Relaxed surfaces of Ca2SeTe (P63/mmc)

Miller indices refer to the conventional cell with roughly a = 4.3 Å, c = 14.5 Å. A slab's termination, or an adsorbate's site, needn't be the most stable one. Unless it was free, the lattice is the bulk crystal's, which may come from another functional.

A (10-10) slab (12 Ca, 6 Se and 6 Te atoms), relaxed in r2SCAN+rVV10 with the first 8 atoms held:
24
Lattice="4.3077 0 0 0 14.373 0 0 0 27.4553" pbc="T T F"
Te 2.154 3.593 12.484
Ca 2.154 8.845 12.484
Ca 2.154 12.714 12.484
Se 0 0 13.728
Se 0 7.187 13.728
Ca 2.154 1.659 14.971
Ca 2.154 5.528 14.971
Te 2.154 10.78 14.971
Te 2.154 10.78 7.547
Ca 0 8.951 8.821
Ca 0 12.608 8.821
Se 2.154 0.016 10.055
Se 2.154 7.171 10.055
Ca 0 1.52 11.304
Ca 0 5.667 11.304
Te 0 10.78 11.358
Te 0 3.593 16.098
Ca 0 8.706 16.151
Ca 0 12.854 16.151
Se 2.154 7.202 17.4
Se 2.154 14.357 17.4
Ca 0 1.765 18.635
Ca 0 5.422 18.635
Te 2.154 3.593 19.908

A (11-28) slab (32 Ca, 16 Se and 16 Te atoms), relaxed in r2SCAN+rVV10:
64
Lattice="7.4612 0 0 0 22.4385 0 0 0 24.8891" pbc="T T F"
Te 2.238 7.022 7.445
Te 5.223 18.241 7.445
Se 7.425 1.329 7.633
Se 0.036 12.549 7.633
Ca 1.007 4.065 7.676
Ca 6.454 15.284 7.676
Ca 1.231 9.899 7.888
Ca 6.23 21.118 7.888
Te 6.065 5.288 8.947
Te 1.396 16.508 8.947
Ca 5.111 2.263 9.05
Ca 4.686 8.051 9.124
Se 3.626 10.811 9.064
Ca 2.351 13.482 9.05
Ca 2.775 19.27 9.124
Se 3.835 22.03 9.064
Ca 1.331 0.703 10.159
Ca 6.13 11.923 10.159
Te 2.536 3.623 10.292
Se 7.306 9.195 10.332
Te 4.925 14.842 10.292
Se 0.155 20.414 10.332
Ca 1.169 6.532 10.397
Ca 6.292 17.751 10.397
Ca 2.391 10.25 11.691
Ca 5.07 21.469 11.691
Te 6.308 1.926 11.831
Se 3.662 7.522 11.79
Te 1.153 13.145 11.831
Se 3.799 18.741 11.79
Ca 5.036 4.833 11.875
Ca 2.425 16.053 11.875
Ca 6.156 8.618 13.014
Ca 1.305 19.837 13.014
Te 2.578 0.306 13.058
Se 0.069 5.929 13.099
Te 4.884 11.526 13.058
Se 7.393 17.149 13.099
Ca 1.339 3.201 13.198
Ca 6.122 14.421 13.198
Ca 2.561 6.919 14.492
Ca 4.9 18.138 14.492
Se 3.886 4.256 14.557
Te 1.194 9.829 14.597
Se 3.576 15.476 14.557
Te 6.267 21.048 14.597
Ca 5.062 1.529 14.73
Ca 2.399 12.748 14.73
Se 0.105 2.641 15.825
Ca 6.506 5.401 15.766
Ca 6.081 11.189 15.839
Se 7.357 13.86 15.825
Ca 0.956 16.62 15.766
Ca 1.38 22.408 15.839
Te 5.127 8.163 15.942
Te 2.334 19.382 15.942
Ca 2.5 3.552 17.001
Ca 4.962 14.772 17.001
Ca 2.724 9.387 17.213
Ca 4.737 20.606 17.213
Se 3.695 0.903 17.256
Se 3.767 12.122 17.256
Te 1.493 6.429 17.444
Te 5.969 17.648 17.444

A (21-30) slab (32 Ca, 16 Se and 16 Te atoms), relaxed in r2SCAN+rVV10:
64
Lattice="11.3972 0 0 0 14.373 0 0 0 26.7703" pbc="T T F"
Te 2.737 10.78 7.391
Ca 4.909 8.776 8.279
Ca 4.909 12.784 8.279
Se 7.249 0.042 8.581
Se 7.249 7.145 8.581
Te 9.943 10.78 8.808
Te 0.517 3.593 9.036
Ca 9.569 1.602 9.122
Ca 9.569 5.585 9.122
Ca 0.991 9.002 9.426
Ca 0.991 12.558 9.426
Se 3.262 7.238 9.973
Se 3.262 14.321 9.973
Te 5.776 10.78 10.433
Ca 5.683 1.469 10.478
Ca 5.683 5.718 10.478
Ca 8.263 8.914 10.703
Ca 8.263 12.646 10.703
Te 7.956 3.593 10.768
Se 10.614 7.22 11.233
Se 10.614 14.34 11.233
Ca 1.546 1.718 11.533
Ca 1.546 5.468 11.533
Te 1.698 10.78 11.863
Te 4.008 3.593 12.043
Ca 4.106 8.834 12.31
Ca 4.106 12.725 12.31
Se 6.575 7.266 12.764
Se 6.575 14.293 12.764
Ca 8.949 1.625 13.155
Ca 8.949 5.562 13.155
Te 9 10.78 13.225
Te 11.352 3.593 13.546
Ca 0.006 8.811 13.615
Ca 0.006 12.748 13.615
Se 2.38 0.08 14.007
Se 2.38 7.107 14.007
Ca 4.848 1.648 14.46
Ca 4.848 5.539 14.46
Te 4.947 10.78 14.727
Te 7.257 3.593 14.907
Ca 7.409 8.905 15.237
Ca 7.409 12.655 15.237
Se 9.738 0.033 15.538
Se 9.738 7.153 15.538
Te 0.999 10.78 16.003
Ca 0.692 1.727 16.067
Ca 0.692 5.459 16.067
Te 3.178 3.593 16.338
Ca 3.272 8.655 16.292
Ca 3.272 12.904 16.292
Se 5.692 0.052 16.797
Se 5.692 7.135 16.797
Ca 7.964 1.815 17.344
Ca 7.964 5.371 17.344
Ca 10.783 8.788 17.648
Ca 10.783 12.771 17.648
Te 8.438 10.78 17.734
Te 10.409 3.593 17.963
Se 1.706 7.228 18.189
Se 1.706 14.331 18.189
Ca 4.046 1.589 18.491
Ca 4.046 5.597 18.491
Te 6.217 3.593 19.379

A (10-13) slab (32 Ca, 16 Se and 16 Te atoms), relaxed in r2SCAN+rVV10 with the first 20 atoms held:
64
Lattice="8.6154 0 0 2.1539 18.2165 0 0 0 26.794" pbc="T T F"
Ca 4.308 9.593 11.511
Ca 8.615 9.593 11.511
Se 4.308 6.757 12.454
Se 8.615 6.757 12.454
Ca 4.308 3.92 13.397
Ca 8.615 3.92 13.397
Te 2.154 10.356 13.68
Te 6.462 10.356 13.68
Ca 4.308 12.646 13.888
Ca 8.615 12.646 13.888
Se 2.154 14.719 13.926
Se 6.462 14.719 13.926
Ca 4.308 16.792 13.964
Ca 8.615 16.792 13.964
Te 4.308 0.865 14.171
Te 8.615 0.865 14.171
Ca 2.154 7.301 14.454
Ca 6.462 7.301 14.454
Se 2.154 4.465 15.397
Se 6.462 4.465 15.397
Te 2.153 14.867 7.748
Te 6.464 14.873 7.751
Ca 8.616 8.188 7.883
Se 4.308 0.926 8.089
Se 8.616 0.987 8.077
Te 4.307 5.33 8.138
Ca 4.299 17.079 8.076
Ca 8.626 17.081 8.077
Ca 2.225 3 8.19
Ca 6.39 3.001 8.19
Te 8.615 5.304 8.168
Ca 2.161 12.048 8.812
Ca 6.455 12.052 8.808
Se 2.096 9.182 9.426
Se 6.522 9.184 9.425
Ca 2.242 6.158 10.34
Ca 6.373 6.159 10.339
Te 4.309 12.669 10.797
Te 8.615 12.69 10.795
Ca 2.151 15.039 10.914
Ca 6.465 15.043 10.911
Ca 4.308 0.859 11.047
Ca 8.616 0.871 11.019
Se 4.303 17.009 11.028
Se 8.621 17.015 11.029
Te 2.149 3.159 11.27
Te 6.467 3.16 11.27
Ca 2.031 1.63 16.494
Ca 6.587 1.63 16.495
Te 4.308 7.99 16.797
Te 8.615 8.043 16.772
Ca 2.157 10.343 16.751
Ca 6.458 10.342 16.752
Se 4.307 12.379 16.846
Se 8.617 12.38 16.845
Ca 2.153 14.43 16.84
Ca 6.463 14.427 16.783
Ca 4.307 4.917 17.201
Ca 8.615 4.978 17.224
Te 4.281 16.619 17.276
Te 8.641 16.621 17.275
Se 4.309 2.321 18.229
Se 8.618 2.48 18.255
Ca 6.461 17.902 18.826
